Relaxed structures from a DFT study of cyclo[CH2CH2CH2CHCH] adsorbed on Si-terminated MnP-type RhSi(011) (axes b < a < c)

They can include metastable forms and reference structures, such as a clean host or a free molecule. Learned potentials proposed many of the starting structures, and made any amorphous part.

A slab (C5H8Rh48Si48), relaxed in rev-vdW-DF2 with the first 48 atoms held:
109
Lattice="13.2151 0 0 -5.5688 11.9845 0 0 0 25" pbc="T T F"
Si 12.645 1.027 6
Si 5.431 1.414 6
Si 7.949 4.023 6
Si 0.735 4.41 6
Si 3.253 7.019 6
Si 9.255 7.406 6
Si -1.443 10.016 6
Si 4.559 10.403 6
Rh 10.353 0.718 6.726
Rh 1.421 2.201 6.726
Rh 5.657 3.714 6.726
Rh 9.94 5.197 6.726
Rh 0.961 6.71 6.726
Rh 5.244 8.194 6.726
Rh -3.735 9.707 6.726
Rh 0.548 11.19 6.726
Rh 3.475 0.243 6.992
Rh 7.711 1.756 6.992
Rh -1.221 3.239 6.992
Rh 3.015 4.752 6.992
Rh 7.298 6.235 6.992
Rh -1.681 7.748 6.992
Rh 2.602 9.231 6.992
Rh 6.838 10.744 6.992
Si 3.701 2.543 7.718
Si 9.702 2.93 7.718
Si -0.995 5.539 7.718
Si 5.006 5.926 7.718
Si 7.524 8.535 7.718
Si 0.31 8.922 7.718
Si 2.828 11.531 7.718
Si -4.386 11.918 7.718
Si 0.161 2.173 8.795
Si 6.162 2.559 8.795
Si 8.68 5.169 8.795
Si 1.466 5.556 8.795
Si 3.984 8.165 8.795
Si -3.23 8.552 8.795
Si -0.712 11.161 8.795
Si 5.289 11.548 8.795
Rh 6.848 0.35 9.521
Rh 11.084 1.863 9.521
Rh 2.152 3.346 9.521
Rh 6.388 4.859 9.521
Rh -2.544 6.343 9.521
Rh 1.692 7.856 9.521
Rh 5.975 9.339 9.521
Rh -3.004 10.852 9.521
Rh 4.231 1.397 9.715
Rh 8.441 2.92 9.732
Rh -0.469 4.388 9.726
Rh 3.745 5.917 9.723
Rh 8.044 7.387 9.733
Rh -0.951 8.911 9.731
Rh 3.35 10.383 9.733
Rh 7.59 11.939 9.78
Si 9.117 0.706 10.478
Si 1.955 1.106 10.485
Si 4.427 3.706 10.474
Si 10.447 4.081 10.475
Si -0.267 6.697 10.474
Si 5.752 7.07 10.487
Si 8.252 9.696 10.482
Si 1.057 10.068 10.48
Si 5.602 0.447 11.654
Si 11.666 0.766 11.655
Si 0.968 3.422 11.686
Si 7 3.792 11.671
Si 9.431 6.455 11.665
Si 2.319 6.777 11.66
Si 4.737 9.44 11.668
Si -2.387 9.779 11.665
Rh 3.288 0.178 12.209
Rh -1.391 3.152 12.235
Rh 3.019 4.569 12.229
Rh 7.699 1.574 12.253
Rh 7.133 6.152 12.269
Rh -1.68 7.565 12.254
Rh 2.437 9.15 12.265
Rh 6.824 10.543 12.264
Rh 0.62 1.152 12.534
Rh 5.009 2.614 12.463
Rh 9.233 4.16 12.499
Rh 0.323 5.617 12.485
Rh 4.538 7.149 12.502
Rh 8.84 8.629 12.5
Rh -0.166 10.146 12.498
Rh 4.126 11.619 12.504
Si 9.913 1.947 13.034
Si -1.979 5.333 13.018
Si 0.546 7.926 13.036
Si -4.143 10.944 13.031
Si 1.824 11.327 13.043
Si 5.218 4.919 13.061
Si 6.531 8.324 13.056
Si 2.756 2.321 13.259
H -0.047 2.837 14.535
C 0.61 1.965 14.608
C 2.033 2.301 15.022
H 12.548 0.219 15.132
H -3.991 11.261 15.333
C 0.111 0.876 15.55
H 2.125 3.294 15.491
H 3.448 0.682 15.592
C 2.518 1.154 15.95
C 1.364 0.13 16.015
H -0.346 1.401 16.414
H 2.732 1.562 16.949
H -4.325 11.663 17.01

A slab (C5H8Rh48Si48), relaxed in rev-vdW-DF2 with the first 48 atoms held:
109
Lattice="13.2151 0 0 -5.5688 11.9845 0 0 0 25" pbc="T T F"
Si 12.645 1.027 6
Si 5.431 1.414 6
Si 7.949 4.023 6
Si 0.735 4.41 6
Si 3.253 7.019 6
Si 9.255 7.406 6
Si -1.443 10.016 6
Si 4.559 10.403 6
Rh 10.353 0.718 6.726
Rh 1.421 2.201 6.726
Rh 5.657 3.714 6.726
Rh 9.94 5.197 6.726
Rh 0.961 6.71 6.726
Rh 5.244 8.194 6.726
Rh -3.735 9.707 6.726
Rh 0.548 11.19 6.726
Rh 3.475 0.243 6.992
Rh 7.711 1.756 6.992
Rh -1.221 3.239 6.992
Rh 3.015 4.752 6.992
Rh 7.298 6.235 6.992
Rh -1.681 7.748 6.992
Rh 2.602 9.231 6.992
Rh 6.838 10.744 6.992
Si 3.701 2.543 7.718
Si 9.702 2.93 7.718
Si -0.995 5.539 7.718
Si 5.006 5.926 7.718
Si 7.524 8.535 7.718
Si 0.31 8.922 7.718
Si 2.828 11.531 7.718
Si -4.386 11.918 7.718
Si 0.161 2.173 8.795
Si 6.162 2.559 8.795
Si 8.68 5.169 8.795
Si 1.466 5.556 8.795
Si 3.984 8.165 8.795
Si -3.23 8.552 8.795
Si -0.712 11.161 8.795
Si 5.289 11.548 8.795
Rh 6.848 0.35 9.521
Rh 11.084 1.863 9.521
Rh 2.152 3.346 9.521
Rh 6.388 4.859 9.521
Rh -2.544 6.343 9.521
Rh 1.692 7.856 9.521
Rh 5.975 9.339 9.521
Rh -3.004 10.852 9.521
Rh 4.23 1.393 9.733
Rh 8.438 2.94 9.67
Rh -0.481 4.386 9.741
Rh 3.744 5.92 9.727
Rh 8.051 7.387 9.738
Rh -0.943 8.918 9.741
Rh 3.341 10.358 9.71
Rh 7.566 11.919 9.726
Si 9.13 0.728 10.371
Si 1.929 1.085 10.478
Si 4.423 3.705 10.467
Si 10.446 4.056 10.52
Si -0.267 6.7 10.493
Si 5.758 7.061 10.483
Si 8.26 9.702 10.467
Si 1.048 10.088 10.539
Si 7.017 3.811 11.64
Si 4.734 9.383 11.63
Si 5.667 0.431 11.74
Si 0.879 3.467 11.678
Si 9.451 6.43 11.684
Si 2.308 6.809 11.676
Si -2.33 9.792 11.688
Si 11.633 0.838 11.754
Rh 7.699 1.594 12.033
Rh 3.006 4.58 12.242
Rh 6.83 10.562 12.218
Rh 3.325 0.179 12.257
Rh -1.407 3.144 12.302
Rh 7.146 6.163 12.274
Rh -1.673 7.572 12.275
Rh 2.425 9.171 12.268
Rh 4.127 11.553 12.268
Rh 0.704 1.164 12.493
Rh 5.017 2.642 12.478
Rh 9.22 4.12 12.519
Rh 0.321 5.652 12.516
Rh 4.544 7.15 12.512
Rh 8.851 8.635 12.482
Rh -0.114 10.21 12.585
Si 2.706 2.35 13.02
Si 5.242 4.934 13.035
Si 6.553 8.338 13.031
Si -4.15 10.942 13.004
Si -1.994 5.305 13.081
Si 0.554 7.966 13.089
Si 9.701 1.812 13.337
Si 1.982 11.487 13.336
H 4.795 10.564 14.684
C 8.094 0.079 15.127
C 9.283 1.14 15.119
H 11.452 0.67 15.352
H 7.196 0.523 15.587
H 8.976 2.03 15.695
H 2.622 9.907 15.661
C 4.577 10.921 15.712
C 10.478 0.426 15.809
C 3.069 10.873 15.952
H 5.159 10.295 16.405
H 10.532 0.727 16.869
H 2.856 11.026 17.025

A slab (C5H8Rh48Si48), relaxed in rev-vdW-DF2 with the first 48 atoms held:
109
Lattice="13.2151 0 0 -5.5688 11.9845 0 0 0 25" pbc="T T F"
Si 12.645 1.027 6
Si 5.431 1.414 6
Si 7.949 4.023 6
Si 0.735 4.41 6
Si 3.253 7.019 6
Si 9.255 7.406 6
Si -1.443 10.016 6
Si 4.559 10.403 6
Rh 10.353 0.718 6.726
Rh 1.421 2.201 6.726
Rh 5.657 3.714 6.726
Rh 9.94 5.197 6.726
Rh 0.961 6.71 6.726
Rh 5.244 8.194 6.726
Rh -3.735 9.707 6.726
Rh 0.548 11.19 6.726
Rh 3.475 0.243 6.992
Rh 7.711 1.756 6.992
Rh -1.221 3.239 6.992
Rh 3.015 4.752 6.992
Rh 7.298 6.235 6.992
Rh -1.681 7.748 6.992
Rh 2.602 9.231 6.992
Rh 6.838 10.744 6.992
Si 3.701 2.543 7.718
Si 9.702 2.93 7.718
Si -0.995 5.539 7.718
Si 5.006 5.926 7.718
Si 7.524 8.535 7.718
Si 0.31 8.922 7.718
Si 2.828 11.531 7.718
Si -4.386 11.918 7.718
Si 0.161 2.173 8.795
Si 6.162 2.559 8.795
Si 8.68 5.169 8.795
Si 1.466 5.556 8.795
Si 3.984 8.165 8.795
Si -3.23 8.552 8.795
Si -0.712 11.161 8.795
Si 5.289 11.548 8.795
Rh 6.848 0.35 9.521
Rh 11.084 1.863 9.521
Rh 2.152 3.346 9.521
Rh 6.388 4.859 9.521
Rh -2.544 6.343 9.521
Rh 1.692 7.856 9.521
Rh 5.975 9.339 9.521
Rh -3.004 10.852 9.521
Rh 4.228 1.396 9.727
Rh 8.421 2.899 9.708
Rh -0.452 4.398 9.669
Rh 3.743 5.92 9.739
Rh 8.057 7.389 9.728
Rh -0.952 8.903 9.74
Rh 3.353 10.393 9.741
Rh 7.563 11.914 9.732
Si 10.465 4.091 10.365
Si 9.143 0.708 10.539
Si 1.933 1.079 10.467
Si 4.414 3.704 10.485
Si -0.287 6.689 10.52
Si 5.756 7.083 10.47
Si 8.253 9.698 10.478
Si 1.056 10.072 10.493
Si 0.937 3.48 11.64
Si 6.953 3.756 11.634
Si 5.639 0.467 11.676
Si 11.653 0.827 11.741
Si 2.286 6.786 11.685
Si 4.73 9.503 11.688
Si -2.358 9.75 11.678
Si 9.51 6.414 11.757
Rh -1.363 3.16 12.028
Rh 3.322 0.163 12.243
Rh 7.14 6.149 12.225
Rh 7.733 1.573 12.268
Rh 9.178 4.121 12.262
Rh 3.016 4.584 12.277
Rh -1.687 7.543 12.302
Rh 2.439 9.163 12.275
Rh 6.844 10.582 12.258
Rh 0.718 1.17 12.476
Rh 5.007 2.639 12.511
Rh 0.286 5.606 12.521
Rh 4.539 7.17 12.483
Rh 8.842 8.623 12.493
Rh -0.141 10.164 12.516
Rh 4.174 11.687 12.583
Si 2.705 2.34 13.033
Si 5.242 4.961 13.039
Si 6.54 8.338 13.003
Si -4.142 10.937 13.021
Si 0.519 7.919 13.082
Si 1.859 11.351 13.088
Si 10.006 2.147 13.333
Si -2.018 5.068 13.335
H -0.034 2.916 14.907
C 10.338 2.863 15.115
C 10.804 4.382 15.122
H 11.662 1.094 15.44
H 10.003 5.015 15.538
H 9.369 2.784 15.639
H -0.43 5.196 15.732
C 11.441 2.079 15.886
C -0.553 3.002 15.878
C -1.145 4.406 16.018
H 0.173 2.758 16.669
H 11.109 1.897 16.922
H -1.432 4.591 17.068

A slab (C5H8Rh48Si48), relaxed in rev-vdW-DF2 with the first 48 atoms held:
109
Lattice="13.2151 0 0 -5.5688 11.9845 0 0 0 25" pbc="T T F"
Si 12.645 1.027 6
Si 5.431 1.414 6
Si 7.949 4.023 6
Si 0.735 4.41 6
Si 3.253 7.019 6
Si 9.255 7.406 6
Si -1.443 10.016 6
Si 4.559 10.403 6
Rh 10.353 0.718 6.726
Rh 1.421 2.201 6.726
Rh 5.657 3.714 6.726
Rh 9.94 5.197 6.726
Rh 0.961 6.71 6.726
Rh 5.244 8.194 6.726
Rh -3.735 9.707 6.726
Rh 0.548 11.19 6.726
Rh 3.475 0.243 6.992
Rh 7.711 1.756 6.992
Rh -1.221 3.239 6.992
Rh 3.015 4.752 6.992
Rh 7.298 6.235 6.992
Rh -1.681 7.748 6.992
Rh 2.602 9.231 6.992
Rh 6.838 10.744 6.992
Si 3.701 2.543 7.718
Si 9.702 2.93 7.718
Si -0.995 5.539 7.718
Si 5.006 5.926 7.718
Si 7.524 8.535 7.718
Si 0.31 8.922 7.718
Si 2.828 11.531 7.718
Si -4.386 11.918 7.718
Si 0.161 2.173 8.795
Si 6.162 2.559 8.795
Si 8.68 5.169 8.795
Si 1.466 5.556 8.795
Si 3.984 8.165 8.795
Si -3.23 8.552 8.795
Si -0.712 11.161 8.795
Si 5.289 11.548 8.795
Rh 6.848 0.35 9.521
Rh 11.084 1.863 9.521
Rh 2.152 3.346 9.521
Rh 6.388 4.859 9.521
Rh -2.544 6.343 9.521
Rh 1.692 7.856 9.521
Rh 5.975 9.339 9.521
Rh -3.004 10.852 9.521
Rh 4.22 1.395 9.73
Rh 8.44 2.924 9.717
Rh -0.47 4.393 9.723
Rh 3.744 5.916 9.733
Rh 8.046 7.386 9.731
Rh -0.949 8.909 9.732
Rh 7.564 11.912 9.723
Rh 3.369 10.417 9.783
Si 9.138 0.733 10.499
Si 1.922 1.085 10.479
Si 4.424 3.704 10.479
Si 10.453 4.079 10.465
Si -0.271 6.697 10.486
Si 5.752 7.07 10.476
Si 8.255 9.697 10.466
Si 1.057 10.073 10.485
Si 5.608 0.456 11.656
Si 11.648 0.814 11.697
Si 0.911 3.46 11.658
Si 6.996 3.767 11.651
Si 9.445 6.447 11.667
Si 2.307 6.781 11.668
Si 4.731 9.423 11.666
Si -2.379 9.772 11.657
Rh 7.724 1.553 12.212
Rh -1.39 3.166 12.223
Rh 7.137 6.145 12.247
Rh 6.836 10.553 12.224
Rh 3.306 0.168 12.255
Rh 3.011 4.57 12.267
Rh -1.687 7.561 12.268
Rh 2.427 9.146 12.272
Rh 9.214 4.147 12.449
Rh 0.697 1.163 12.498
Rh 5.011 2.627 12.493
Rh 0.313 5.631 12.503
Rh 4.537 7.145 12.502
Rh 8.838 8.625 12.489
Rh -0.167 10.151 12.499
Rh 4.172 11.56 12.581
Si 2.703 2.339 13.037
Si 5.243 4.932 13.04
Si 6.547 8.311 13.017
Si -4.15 10.932 13.007
Si 1.816 11.345 13.046
Si -1.998 5.307 13.059
Si 0.536 7.934 13.053
Si 9.9 1.99 13.245
H -0.413 1.205 14.65
H 6.533 10.827 14.843
C 4.629 11.972 14.785
H 3.808 11.293 15.046
C 10 1.454 15.084
C 5.97 11.588 15.401
H 9.01 1.699 15.502
C 12.297 0.917 15.599
H 11.493 2.971 15.682
C 11.195 1.936 15.917
H -0.137 0.857 16.371
H 5.735 11.145 16.391
H 10.94 1.898 16.99

A slab (C5H8Rh48Si48), relaxed in rev-vdW-DF2 with the first 48 atoms held:
109
Lattice="13.2151 0 0 -5.5688 11.9845 0 0 0 25" pbc="T T F"
Si 12.645 1.027 6
Si 5.431 1.414 6
Si 7.949 4.023 6
Si 0.735 4.41 6
Si 3.253 7.019 6
Si 9.255 7.406 6
Si -1.443 10.016 6
Si 4.559 10.403 6
Rh 10.353 0.718 6.726
Rh 1.421 2.201 6.726
Rh 5.657 3.714 6.726
Rh 9.94 5.197 6.726
Rh 0.961 6.71 6.726
Rh 5.244 8.194 6.726
Rh -3.735 9.707 6.726
Rh 0.548 11.19 6.726
Rh 3.475 0.243 6.992
Rh 7.711 1.756 6.992
Rh -1.221 3.239 6.992
Rh 3.015 4.752 6.992
Rh 7.298 6.235 6.992
Rh -1.681 7.748 6.992
Rh 2.602 9.231 6.992
Rh 6.838 10.744 6.992
Si 3.701 2.543 7.718
Si 9.702 2.93 7.718
Si -0.995 5.539 7.718
Si 5.006 5.926 7.718
Si 7.524 8.535 7.718
Si 0.31 8.922 7.718
Si 2.828 11.531 7.718
Si -4.386 11.918 7.718
Si 0.161 2.173 8.795
Si 6.162 2.559 8.795
Si 8.68 5.169 8.795
Si 1.466 5.556 8.795
Si 3.984 8.165 8.795
Si -3.23 8.552 8.795
Si -0.712 11.161 8.795
Si 5.289 11.548 8.795
Rh 6.848 0.35 9.521
Rh 11.084 1.863 9.521
Rh 2.152 3.346 9.521
Rh 6.388 4.859 9.521
Rh -2.544 6.343 9.521
Rh 1.692 7.856 9.521
Rh 5.975 9.339 9.521
Rh -3.004 10.852 9.521
Rh 4.223 1.39 9.719
Rh 8.441 2.919 9.733
Rh -0.467 4.391 9.727
Rh 8.049 7.387 9.729
Rh -0.949 8.911 9.735
Rh 3.351 10.384 9.734
Rh 7.569 11.91 9.731
Rh 3.743 5.909 9.772
Si 9.122 0.708 10.482
Si 1.943 1.086 10.478
Si 4.41 3.695 10.478
Si 10.453 4.081 10.473
Si -0.265 6.695 10.484
Si 5.768 7.078 10.465
Si 8.256 9.697 10.489
Si 1.06 10.069 10.483
Si 5.608 0.46 11.656
Si 11.698 0.785 11.659
Si 0.972 3.404 11.661
Si 7.006 3.786 11.666
Si 9.442 6.459 11.664
Si 2.314 6.804 11.65
Si 4.749 9.463 11.668
Si -2.381 9.781 11.671
Rh 3.306 0.16 12.242
Rh -1.368 3.162 12.239
Rh 7.704 1.584 12.259
Rh 7.142 6.154 12.255
Rh -1.674 7.566 12.268
Rh 2.449 9.162 12.274
Rh 6.844 10.562 12.267
Rh 0.704 1.146 12.449
Rh 2.932 4.6 12.383
Rh 4.976 2.624 12.455
Rh 9.241 4.16 12.492
Rh 0.332 5.636 12.503
Rh 4.544 7.157 12.466
Rh 8.848 8.632 12.509
Rh -0.153 10.157 12.502
Rh 4.141 11.636 12.507
Si 9.945 1.957 13.038
Si 5.234 4.926 13.001
Si -1.976 5.331 13.026
Si 0.544 7.952 13.042
Si 6.539 8.329 13.034
Si 1.837 11.339 13.042
Si -4.138 10.944 13.07
Si 2.708 2.284 13.293
H 1.109 4.695 14.449
C 2.198 4.493 14.483
C 2.46 3.062 15.005
H 3.18 6.414 15.016
H 5.007 4.826 15.289
C 2.918 5.431 15.445
H 4.563 2.541 15.516
H 1.599 2.657 15.56
C 3.729 3.155 15.9
C 4.129 4.646 15.951
H 2.23 5.624 16.293
H 3.498 2.773 16.905
H 4.457 4.972 16.949
